Relaxed structures from a DFT study of these cases:
- RuO4 adsorbed on a full inhibitor layer of pivalic acid (bound by tBuCOOH → C5H9O2* + ½ H2; 3.8 per nm²) on bare Ru(0001)
- the reaction RuO4 → RuO3* + O* at a full inhibitor layer of pivalic acid (bound by tBuCOOH → C5H9O2* + ½ H2; 3.8 per nm²) on bare Ru(0001)
- RuO4 adsorbed on a full inhibitor layer of pivalic acid (bound by tBuCOOH → C5H9O2* + ½ H2; 3.8 per nm²), less one molecule per cell, on bare Ru(0001)
- the reaction RuO4 → RuO3* + O* at a full inhibitor layer of pivalic acid (bound by tBuCOOH → C5H9O2* + ½ H2; 3.8 per nm²), less one molecule per cell, on bare Ru(0001)

They can include metastable forms and reference structures, such as a clean host or a free molecule. Learned potentials proposed many of the starting structures, and made any amorphous part.

A slab (C30H54O16Ru101), relaxed in r2SCAN+rVV10 with the first 50 atoms held:
201
Lattice="13.485 0 0 -6.7425 11.6784 0 0 0 27.5" pbc="T T F"
Ru 0 1.557 6
Ru 2.697 1.557 6
Ru 5.394 1.557 6
Ru 8.091 1.557 6
Ru 10.788 1.557 6
Ru -1.349 3.893 6
Ru 1.348 3.893 6
Ru 4.045 3.893 6
Ru 6.742 3.893 6
Ru 9.439 3.893 6
Ru -2.697 6.229 6
Ru 0 6.229 6
Ru 2.697 6.229 6
Ru 5.394 6.229 6
Ru 8.091 6.229 6
Ru -4.046 8.564 6
Ru -1.349 8.564 6
Ru 1.348 8.564 6
Ru 4.045 8.564 6
Ru 6.742 8.564 6
Ru -5.394 10.9 6
Ru -2.697 10.9 6
Ru 0 10.9 6
Ru 2.697 10.9 6
Ru 5.394 10.9 6
Ru 1.348 0.779 8.126
Ru 4.045 0.779 8.126
Ru 6.742 0.779 8.126
Ru 9.439 0.779 8.126
Ru 12.136 0.779 8.126
Ru 0 3.114 8.126
Ru 2.697 3.114 8.126
Ru 5.394 3.114 8.126
Ru 8.091 3.114 8.126
Ru 10.788 3.114 8.126
Ru -1.349 5.45 8.126
Ru 1.348 5.45 8.126
Ru 4.045 5.45 8.126
Ru 6.742 5.45 8.126
Ru 9.439 5.45 8.126
Ru -2.697 7.786 8.126
Ru 0 7.786 8.126
Ru 2.697 7.786 8.126
Ru 5.394 7.786 8.126
Ru 8.091 7.786 8.126
Ru -4.046 10.121 8.126
Ru -1.349 10.121 8.126
Ru 1.348 10.121 8.126
Ru 4.045 10.121 8.126
Ru 6.742 10.121 8.126
Ru 0 1.555 10.248
Ru 8.088 1.555 10.239
Ru 10.792 1.554 10.245
Ru 6.746 3.901 10.242
Ru 9.437 3.889 10.247
Ru 5.397 6.226 10.234
Ru 2.695 10.893 10.244
Ru 2.697 1.562 10.265
Ru 5.39 1.564 10.265
Ru -1.355 3.895 10.25
Ru 1.358 3.893 10.265
Ru 4.045 3.889 10.257
Ru -2.698 6.233 10.251
Ru -0.003 6.22 10.25
Ru 2.694 6.23 10.256
Ru 8.084 6.239 10.258
Ru -4.044 8.569 10.274
Ru -1.346 8.574 10.26
Ru 1.354 8.57 10.267
Ru 4.036 8.568 10.251
Ru 6.75 8.563 10.26
Ru -5.389 10.895 10.261
Ru -2.701 10.894 10.275
Ru 0 10.896 10.267
Ru 5.397 10.89 10.252
Ru 1.344 0.759 12.301
Ru 4.091 0.813 12.322
Ru 6.778 0.795 12.271
Ru 9.41 0.767 12.252
Ru 12.111 0.751 12.292
Ru -0.037 3.117 12.32
Ru 5.436 3.123 12.31
Ru 8.082 3.115 12.269
Ru 10.753 3.087 12.316
Ru -1.381 5.449 12.28
Ru 9.424 5.402 12.258
Ru 1.316 5.47 12.335
Ru 4.058 5.471 12.29
Ru 6.756 5.457 12.278
Ru -2.689 7.764 12.299
Ru -0.004 7.758 12.275
Ru 2.744 7.789 12.319
Ru 5.427 7.81 12.265
Ru -4.064 10.15 12.343
Ru -1.331 10.115 12.324
Ru 4.067 10.107 12.278
Ru 6.711 10.09 12.278
Ru 2.676 3.127 12.381
Ru 8.111 7.762 12.351
Ru 1.332 10.141 12.359
O -0.262 3.173 14.233
O 2.642 3.153 14.309
O 1.164 5.575 14.269
O 4.053 5.657 14.342
O 1.334 0.59 14.359
O 11.707 0.712 14.35
O 4.397 1.035 14.376
O 10.572 2.646 14.358
O 5.494 2.993 14.383
O -2.786 7.417 14.35
O 8.463 7.374 14.417
O 3.259 7.753 14.368
O -1.175 9.945 14.4
O -4.245 10.353 14.418
O 1.058 10.093 14.462
C 10.957 1.569 14.904
C 3.789 6.746 14.928
C -3.882 7.092 14.899
C 4.946 2.014 14.967
H 9.194 4.404 15.01
C -0.067 9.826 14.995
C -4.962 11.247 14.959
Ru 1.172 3.925 15.082
H -0.228 7.298 15.215
H 8.478 0.6 15.444
H 6.164 10.237 15.369
H 7.759 5.294 15.549
H 1.44 7.785 15.52
H -2.058 5.053 15.619
H 7.422 9.008 15.606
H 8.564 2.346 15.722
C 8.765 4.994 15.826
H 6.287 7.216 15.769
H 5.868 5.511 15.895
H 3.588 10.811 15.933
C 0.448 7.736 15.954
C 8.852 1.376 16.121
C 9.652 6.201 16.144
C 6.937 9.873 16.055
H -0.154 0.947 16.273
C 10.37 1.255 16.275
H -2.149 8.69 16.295
H 4.481 8.97 16.336
H 6.54 0.411 16.374
C -2.413 5.717 16.414
C 5.724 6.485 16.353
C 4.237 6.831 16.381
C -0.04 9.134 16.365
C -5.51 10.969 16.356
H -1.852 11.477 16.373
H 2.946 1.359 16.463
C 5.006 1.934 16.488
H -1.721 6.543 16.503
H 6.864 3.048 16.653
H 8.71 4.354 16.708
H 3.543 4.818 16.729
C 3.938 11.51 16.694
C 5.548 0.549 16.799
O 0.969 3.924 16.761
H 0.459 7.071 16.822
H -3.934 9.581 16.81
H 1.87 10.022 16.84
H 4.996 11.348 16.846
C 0.544 0.5 16.976
C 3.59 2.015 17.039
H 3.177 3.016 16.996
H 10.56 3.266 17.034
H 5.426 3.987 17.024
C 4.029 8.21 16.964
C -1.401 8.99 17.024
H 6.457 9.57 16.987
H 8.385 1.236 17.098
C 5.881 3.008 17.113
H 2.973 8.43 17.064
C 3.467 5.796 17.196
H 8.169 7.444 17.159
H 1.242 1.272 17.287
C 10.874 2.264 17.307
H 2.412 6.053 17.28
C 0.944 9.766 17.339
C -4.464 10.392 17.295
H 11.962 2.262 17.39
H -2.39 5.163 17.354
H 6.124 6.466 17.37
C 9.103 6.929 17.377
H -1.727 9.904 17.507
H -3.743 11.144 17.61
H 3.421 11.291 17.631
H -3.667 7.654 17.761
H -1.327 8.224 17.799
H 0.536 10.666 17.796
H 0.001 0.178 17.868
H 5.61 0.418 17.882
H 4.483 8.259 17.958
H 3.583 1.696 18.085
H 1.159 9.057 18.142
H 6.004 2.79 18.178
H 3.888 5.73 18.203
H 8.914 6.193 18.162
H -4.958 10.001 18.189
H 10.451 2.018 18.284

A slab (C30H54O16Ru101), relaxed in r2SCAN+rVV10 with the first 50 atoms held:
201
Lattice="13.485 0 0 -6.7425 11.6784 0 0 0 27.5" pbc="T T F"
Ru 0 1.557 6
Ru 2.697 1.557 6
Ru 5.394 1.557 6
Ru 8.091 1.557 6
Ru 10.788 1.557 6
Ru -1.349 3.893 6
Ru 1.348 3.893 6
Ru 4.045 3.893 6
Ru 6.742 3.893 6
Ru 9.439 3.893 6
Ru -2.697 6.229 6
Ru 0 6.229 6
Ru 2.697 6.229 6
Ru 5.394 6.229 6
Ru 8.091 6.229 6
Ru -4.046 8.564 6
Ru -1.349 8.564 6
Ru 1.348 8.564 6
Ru 4.045 8.564 6
Ru 6.742 8.564 6
Ru -5.394 10.9 6
Ru -2.697 10.9 6
Ru 0 10.9 6
Ru 2.697 10.9 6
Ru 5.394 10.9 6
Ru 1.348 0.779 8.126
Ru 4.045 0.779 8.126
Ru 6.742 0.779 8.126
Ru 9.439 0.779 8.126
Ru 12.136 0.779 8.126
Ru 0 3.114 8.126
Ru 2.697 3.114 8.126
Ru 5.394 3.114 8.126
Ru 8.091 3.114 8.126
Ru 10.788 3.114 8.126
Ru -1.349 5.45 8.126
Ru 1.348 5.45 8.126
Ru 4.045 5.45 8.126
Ru 6.742 5.45 8.126
Ru 9.439 5.45 8.126
Ru -2.697 7.786 8.126
Ru 0 7.786 8.126
Ru 2.697 7.786 8.126
Ru 5.394 7.786 8.126
Ru 8.091 7.786 8.126
Ru -4.046 10.121 8.126
Ru -1.349 10.121 8.126
Ru 1.348 10.121 8.126
Ru 4.045 10.121 8.126
Ru 6.742 10.121 8.126
Ru 8.094 1.551 10.244
Ru 10.793 1.555 10.245
Ru 6.747 3.902 10.242
Ru 9.44 3.891 10.246
Ru -2.702 6.229 10.247
Ru -0.004 6.239 10.224
Ru 5.393 6.226 10.235
Ru 4.044 8.565 10.247
Ru 2.694 10.888 10.246
Ru -0.003 1.555 10.257
Ru 2.699 1.567 10.27
Ru 5.398 1.559 10.256
Ru -1.347 3.894 10.27
Ru 1.345 3.91 10.266
Ru 4.048 3.891 10.254
Ru 2.686 6.228 10.274
Ru 8.081 6.239 10.257
Ru -4.057 8.574 10.27
Ru -1.345 8.573 10.261
Ru 1.357 8.575 10.271
Ru 6.745 8.559 10.261
Ru -5.389 10.89 10.255
Ru -2.7 10.892 10.276
Ru 0.001 10.891 10.27
Ru 5.395 10.891 10.254
Ru 1.35 0.742 12.29
Ru 12.105 0.747 12.299
Ru 4.108 0.803 12.316
Ru 6.781 0.79 12.273
Ru 9.417 0.762 12.257
Ru -0.05 3.052 12.342
Ru 2.741 3.093 12.34
Ru 5.444 3.119 12.294
Ru 8.09 3.115 12.268
Ru 10.771 3.107 12.325
Ru -1.475 5.402 12.327
Ru 9.436 5.4 12.262
Ru 4.044 5.467 12.308
Ru 6.755 5.455 12.28
Ru -2.727 7.786 12.293
Ru -0.008 7.817 12.302
Ru 2.77 7.783 12.328
Ru 5.422 7.799 12.268
Ru -4.059 10.145 12.347
Ru -1.321 10.097 12.335
Ru 4.065 10.1 12.278
Ru 6.71 10.085 12.279
Ru 1.365 5.452 12.372
Ru 8.108 7.76 12.355
Ru 1.329 10.117 12.367
O -0.123 6.256 13.47
O 1.341 0.579 14.334
O 2.791 2.948 14.285
O -0.122 3.029 14.304
O -2.799 7.492 14.349
O 11.679 0.711 14.355
O 4.539 0.996 14.368
O 10.624 2.691 14.369
O 5.562 2.995 14.355
O 4.044 5.632 14.392
O 8.454 7.409 14.423
O 3.177 7.695 14.385
O -1.152 9.956 14.426
O -4.224 10.355 14.433
Ru 1.367 4.025 14.548
O 1.078 10.118 14.482
C 10.973 1.602 14.914
C 5.02 2.017 14.948
C -3.884 7.156 14.906
C 3.752 6.725 14.964
C -0.045 9.867 15.029
C -4.941 11.259 14.956
H 9.235 4.465 15.056
H -0.153 7.308 15.447
H 6.195 10.274 15.396
H 8.488 0.668 15.467
H -2.02 5.164 15.646
H 7.786 5.337 15.584
H 6.257 7.331 15.609
H 8.589 2.418 15.721
O 1.394 5.268 15.686
H 1.49 7.871 15.685
H 7.449 9.051 15.677
C 8.797 5.058 15.865
H 5.918 5.629 15.869
H 3.578 10.876 16.01
C 8.869 1.451 16.132
C 0.505 7.835 16.134
H 4.482 9.044 16.137
C 6.962 9.929 16.097
H -0.149 0.994 16.211
C 9.666 6.283 16.164
C 10.387 1.323 16.293
C 5.763 6.623 16.276
H -2.122 8.79 16.347
H 2.946 1.44 16.404
C -2.392 5.821 16.438
C 4.268 6.918 16.389
C -0.017 9.244 16.437
C -5.487 11.033 16.364
H 6.517 0.489 16.526
C 5.002 2.019 16.471
H -1.712 6.657 16.526
H -1.873 11.562 16.456
H 3.151 3.148 16.74
H 6.892 3.053 16.728
C 3.949 11.588 16.745
H 5.48 4.095 16.814
H 8.752 4.429 16.756
C 0.556 0.586 16.93
C 5.505 0.65 16.887
C 3.558 2.158 16.936
C 4.065 8.344 16.853
H -3.89 9.69 16.876
H 1.868 10.199 16.889
H 5.009 11.418 16.877
H 10.64 3.355 16.976
H 3.628 4.941 17.035
H 3.012 8.567 16.979
H 6.475 9.654 17.034
H 8.401 1.326 17.111
C 5.863 3.115 17.071
H 0.549 7.261 17.062
C -1.385 9.101 17.083
H 1.252 1.376 17.2
H 8.186 7.541 17.167
C 10.899 2.353 17.298
H 6.228 6.684 17.262
C -4.447 10.499 17.333
H 11.982 2.302 17.416
H -2.369 5.273 17.382
C 3.618 5.965 17.392
C 9.116 7.022 17.389
C 0.95 9.93 17.396
H 2.583 6.242 17.586
H -1.724 10.014 17.558
H -3.748 11.274 17.644
H 3.45 11.398 17.698
H 0.026 0.299 17.841
H -3.65 7.746 17.768
H 4.562 8.489 17.816
H 0.525 10.824 17.846
H -1.317 8.338 17.863
H 5.503 0.565 17.977
H 3.5 1.964 18.011
H 5.853 3.02 18.16
H 8.922 6.294 18.181
H 1.192 9.237 18.206
H -4.948 10.116 18.226
H 10.437 2.165 18.271
H 4.18 6.013 18.329

A slab (C25H45O14Ru101), relaxed in r2SCAN+rVV10 with the first 50 atoms held:
185
Lattice="13.485 0 0 -6.7425 11.6784 0 0 0 25" pbc="T T F"
Ru 0 1.557 6
Ru 2.697 1.557 6
Ru 5.394 1.557 6
Ru 8.091 1.557 6
Ru 10.788 1.557 6
Ru -1.349 3.893 6
Ru 1.348 3.893 6
Ru 4.045 3.893 6
Ru 6.742 3.893 6
Ru 9.439 3.893 6
Ru -2.697 6.229 6
Ru 0 6.229 6
Ru 2.697 6.229 6
Ru 5.394 6.229 6
Ru 8.091 6.229 6
Ru -4.046 8.564 6
Ru -1.349 8.564 6
Ru 1.348 8.564 6
Ru 4.045 8.564 6
Ru 6.742 8.564 6
Ru -5.394 10.9 6
Ru -2.697 10.9 6
Ru 0 10.9 6
Ru 2.697 10.9 6
Ru 5.394 10.9 6
Ru 1.348 0.779 8.126
Ru 4.045 0.779 8.126
Ru 6.742 0.779 8.126
Ru 9.439 0.779 8.126
Ru 12.136 0.779 8.126
Ru 0 3.114 8.126
Ru 2.697 3.114 8.126
Ru 5.394 3.114 8.126
Ru 8.091 3.114 8.126
Ru 10.788 3.114 8.126
Ru -1.349 5.45 8.126
Ru 1.348 5.45 8.126
Ru 4.045 5.45 8.126
Ru 6.742 5.45 8.126
Ru 9.439 5.45 8.126
Ru -2.697 7.786 8.126
Ru 0 7.786 8.126
Ru 2.697 7.786 8.126
Ru 5.394 7.786 8.126
Ru 8.091 7.786 8.126
Ru -4.046 10.121 8.126
Ru -1.349 10.121 8.126
Ru 1.348 10.121 8.126
Ru 4.045 10.121 8.126
Ru 6.742 10.121 8.126
Ru 4.04 3.896 10.246
Ru 6.746 3.906 10.246
Ru 5.396 6.227 10.237
Ru 8.094 6.226 10.241
Ru 1.34 8.567 10.246
Ru 4.034 8.562 10.233
Ru 6.751 8.566 10.236
Ru 5.402 1.547 10.256
Ru 8.086 1.549 10.254
Ru -0.003 1.562 10.254
Ru 2.697 1.561 10.253
Ru 10.79 1.561 10.26
Ru -1.351 3.893 10.261
Ru 1.359 3.896 10.262
Ru 9.447 3.889 10.259
Ru -2.695 6.23 10.259
Ru 0.001 6.222 10.259
Ru 2.703 6.216 10.255
Ru -4.033 8.57 10.269
Ru -1.359 8.559 10.272
Ru -5.387 10.908 10.264
Ru -2.696 10.891 10.262
Ru -0.001 10.9 10.275
Ru 2.698 10.905 10.25
Ru 5.399 10.901 10.251
Ru 1.351 0.8 12.323
Ru 4.041 0.796 12.265
Ru 6.719 0.785 12.348
Ru 9.414 0.787 12.272
Ru 12.116 0.769 12.306
Ru 2.686 3.125 12.295
Ru 5.419 3.09 12.274
Ru 8.109 3.124 12.272
Ru 10.805 3.101 12.343
Ru 0.04 3.156 12.286
Ru -1.327 5.432 12.295
Ru 1.354 5.416 12.304
Ru 6.758 5.448 12.332
Ru 9.421 5.402 12.27
Ru -0.011 7.723 12.28
Ru 2.671 7.801 12.308
Ru 8.105 7.782 12.289
Ru 5.414 7.876 12.295
Ru -1.331 10.083 12.333
Ru 1.337 10.136 12.32
Ru 4.047 10.119 12.273
Ru 6.738 10.123 12.266
Ru -4.05 10.157 12.331
Ru -2.717 7.734 12.359
Ru 4.036 5.357 12.466
O 5.474 5.489 13.894
O 2.828 7.867 14.193
O 5.417 8.075 14.215
O 5.749 3.034 14.307
O 8.206 7.613 14.337
O 1.352 0.589 14.386
O 11.751 0.724 14.375
O 6.289 0.878 14.448
O 10.973 2.822 14.424
O -1.06 9.715 14.387
O 1.153 10.053 14.386
O -4.195 10.37 14.416
O -3.056 7.386 14.452
Ru 4.223 6.711 14.705
C 9.264 7.256 14.935
C 0.085 9.639 14.93
C 11.164 1.685 14.954
C 5.873 1.958 14.957
H 9.628 4.669 15.033
H 0.975 7.166 15.041
C -4.924 11.245 14.972
H 7.869 5 15.051
H 8.75 0.611 15.306
H -0.796 7.155 15.295
H 8.686 2.376 15.491
H 6.116 10.562 15.507
C 8.79 5.025 15.642
H 7.167 9.146 15.614
H 3.334 1.651 15.667
H 3.749 3.369 15.802
C 0.172 7.373 15.751
C 9.001 1.447 15.967
C 6.86 10.056 16.123
O 3.826 6.154 16.245
C 9.048 6.432 16.206
C 0.22 8.842 16.23
H 3.875 10.956 16.224
C 10.501 1.447 16.304
C 3.876 2.388 16.264
H 6.93 6.915 16.339
H 2.391 8.914 16.278
C 5.367 2.03 16.39
C -5.417 10.977 16.386
H 0.171 1.135 16.478
H 8.671 4.335 16.478
H -1.709 11.588 16.497
H 5.962 4.106 16.623
H -2.32 6.097 16.579
H 0.313 6.711 16.61
H -1.889 9.055 16.651
H -4.012 9.362 16.703
H 10.724 3.55 16.825
C 10.832 0.094 16.915
H 8.438 1.312 16.892
C 1.544 9.132 16.926
C 7.804 6.852 16.988
C 0.883 0.579 17.086
C 5.529 0.688 17.076
C -3.218 6.402 17.116
H 6.39 9.78 17.071
H 11.873 0.033 17.214
H 6.579 0.408 17.167
C 6.053 3.162 17.161
C -0.943 9.064 17.189
C -4.371 10.25 17.22
H 1.598 10.18 17.229
H 1.73 1.23 17.295
H 3.438 2.421 17.263
C 10.865 2.571 17.276
H 7.107 2.953 17.339
H -3.516 10.891 17.432
H 7.94 7.812 17.482
H 11.908 2.485 17.588
H -3.037 7.379 17.562
H -0.846 10.003 17.729
H 7.609 6.101 17.757
H 1.621 8.513 17.823
H 3.475 11.634 17.808
H 10.088 5.692 17.926
H -0.949 8.257 17.924
H 0.415 0.323 18.04
H 5.092 0.719 18.077
H 5.561 3.274 18.13
H 10.239 2.5 18.169
H -4.811 9.948 18.174

A slab (C25H45O14Ru101), relaxed in r2SCAN+rVV10 with the first 50 atoms held:
185
Lattice="13.485 0 0 -6.7425 11.6784 0 0 0 25" pbc="T T F"
Ru 0 1.557 6
Ru 2.697 1.557 6
Ru 5.394 1.557 6
Ru 8.091 1.557 6
Ru 10.788 1.557 6
Ru -1.349 3.893 6
Ru 1.348 3.893 6
Ru 4.045 3.893 6
Ru 6.742 3.893 6
Ru 9.439 3.893 6
Ru -2.697 6.229 6
Ru 0 6.229 6
Ru 2.697 6.229 6
Ru 5.394 6.229 6
Ru 8.091 6.229 6
Ru -4.046 8.564 6
Ru -1.349 8.564 6
Ru 1.348 8.564 6
Ru 4.045 8.564 6
Ru 6.742 8.564 6
Ru -5.394 10.9 6
Ru -2.697 10.9 6
Ru 0 10.9 6
Ru 2.697 10.9 6
Ru 5.394 10.9 6
Ru 1.348 0.779 8.126
Ru 4.045 0.779 8.126
Ru 6.742 0.779 8.126
Ru 9.439 0.779 8.126
Ru 12.136 0.779 8.126
Ru 0 3.114 8.126
Ru 2.697 3.114 8.126
Ru 5.394 3.114 8.126
Ru 8.091 3.114 8.126
Ru 10.788 3.114 8.126
Ru -1.349 5.45 8.126
Ru 1.348 5.45 8.126
Ru 4.045 5.45 8.126
Ru 6.742 5.45 8.126
Ru 9.439 5.45 8.126
Ru -2.697 7.786 8.126
Ru 0 7.786 8.126
Ru 2.697 7.786 8.126
Ru 5.394 7.786 8.126
Ru 8.091 7.786 8.126
Ru -4.046 10.121 8.126
Ru -1.349 10.121 8.126
Ru 1.348 10.121 8.126
Ru 4.045 10.121 8.126
Ru 6.742 10.121 8.126
Ru 1.351 3.889 10.247
Ru 4.042 3.906 10.245
Ru 4.045 8.575 10.214
Ru 2.707 10.906 10.244
Ru -0.006 1.555 10.252
Ru 2.691 1.559 10.252
Ru 5.402 1.55 10.253
Ru 8.092 1.554 10.258
Ru 10.794 1.557 10.257
Ru -1.348 3.889 10.261
Ru 6.743 3.913 10.256
Ru 9.447 3.892 10.258
Ru -2.694 6.231 10.261
Ru -0.006 6.222 10.255
Ru 2.699 6.235 10.261
Ru 5.391 6.249 10.254
Ru 8.088 6.23 10.262
Ru -4.042 8.562 10.274
Ru -1.357 8.569 10.265
Ru 1.344 8.564 10.255
Ru 6.735 8.559 10.274
Ru -5.383 10.902 10.256
Ru -2.695 10.885 10.269
Ru -0.013 10.909 10.27
Ru 5.402 10.894 10.257
Ru 12.124 0.746 12.31
Ru 1.351 0.785 12.32
Ru 4.046 0.781 12.257
Ru 6.729 0.81 12.35
Ru 9.445 0.764 12.271
Ru 0.033 3.147 12.284
Ru 2.675 3.107 12.277
Ru 5.389 3.085 12.26
Ru 8.117 3.103 12.274
Ru 10.814 3.092 12.348
Ru -1.326 5.429 12.295
Ru 9.467 5.402 12.277
Ru 1.327 5.462 12.291
Ru 0.013 7.727 12.274
Ru -2.699 7.759 12.346
Ru 2.584 7.751 12.332
Ru 8.109 7.776 12.341
Ru -4.05 10.142 12.325
Ru 6.768 10.111 12.282
Ru 1.33 10.155 12.284
Ru 4.034 10.192 12.319
Ru 3.964 5.386 12.351
Ru 6.795 5.409 12.369
Ru 5.421 7.798 12.384
Ru -1.306 10.095 12.361
O 3.94 8.631 13.477
O 5.262 2.908 14.283
O 6.817 5.136 14.317
O 3.828 5.297 14.309
O 1.304 10.1 14.335
O 1.418 0.6 14.389
O 11.894 0.733 14.397
O 11.022 2.792 14.422
O -2.881 7.536 14.434
O 8.367 7.569 14.414
O -0.909 9.775 14.449
O -4.123 10.385 14.4
O 6.484 1.045 14.466
Ru 5.377 6.237 14.502
C 0.258 9.695 14.932
C 11.299 1.686 14.976
C 5.801 1.985 14.961
C -4.008 7.336 14.98
H 1.319 7.251 15.041
C -4.837 11.263 14.969
H 8.735 4.877 15.087
H -0.45 7.192 15.224
H 10.501 4.918 15.326
H 6.267 10.449 15.548
H 8.838 0.79 15.612
O 5.382 7.55 15.565
H 8.951 2.549 15.737
C 0.489 7.436 15.731
H 7.39 9.092 15.699
C 9.534 5.109 15.793
H 3.439 1.492 16.047
H 2.682 8.984 16.111
C 9.231 1.613 16.217
H 3.689 3.236 16.151
C 0.505 8.9 16.217
C 7.042 10.004 16.176
H 3.987 10.993 16.231
C 9.443 6.556 16.299
C 10.751 1.481 16.386
C -5.276 10.99 16.399
H 0.255 1.1 16.481
C 5.498 2.056 16.452
H 7.273 6.536 16.503
C 3.986 2.276 16.575
H 5.885 4.187 16.593
H 9.424 4.442 16.648
H 0.613 6.765 16.585
H -1.396 11.603 16.646
H -1.91 6.739 16.667
H -3.768 9.465 16.661
H -1.56 9.175 16.809
C 1.875 9.206 16.809
C 11.026 0.09 16.937
H 11.286 3.537 16.902
H 6.944 0.539 17.034
H 7.291 3.201 16.99
C 0.979 0.573 17.099
C 5.88 0.748 17.12
C 6.208 3.264 17.075
C 8.158 6.743 17.095
H 6.588 9.736 17.133
H 1.943 10.256 17.097
H 8.769 1.562 17.205
C -2.849 6.799 17.21
C -4.171 10.318 17.203
H 5.329 11.629 17.178
H 1.796 1.256 17.317
C 11.313 2.543 17.339
C -0.576 9.129 17.266
H -3.353 11.01 17.41
H 8.073 7.755 17.488
H 3.707 2.247 17.631
H -1.14 2.315 17.605
H -2.911 7.766 17.707
H 2.018 8.6 17.707
H -0.394 10.053 17.811
H 8.176 6.053 17.943
H 3.708 11.637 17.856
H 0.511 0.3 18.048
H -2.847 6.029 17.986
H -0.561 8.31 17.988
H 5.948 3.319 18.135
H 5.612 0.773 18.18
H -4.572 9.973 18.16
H 10.724 2.551 18.261
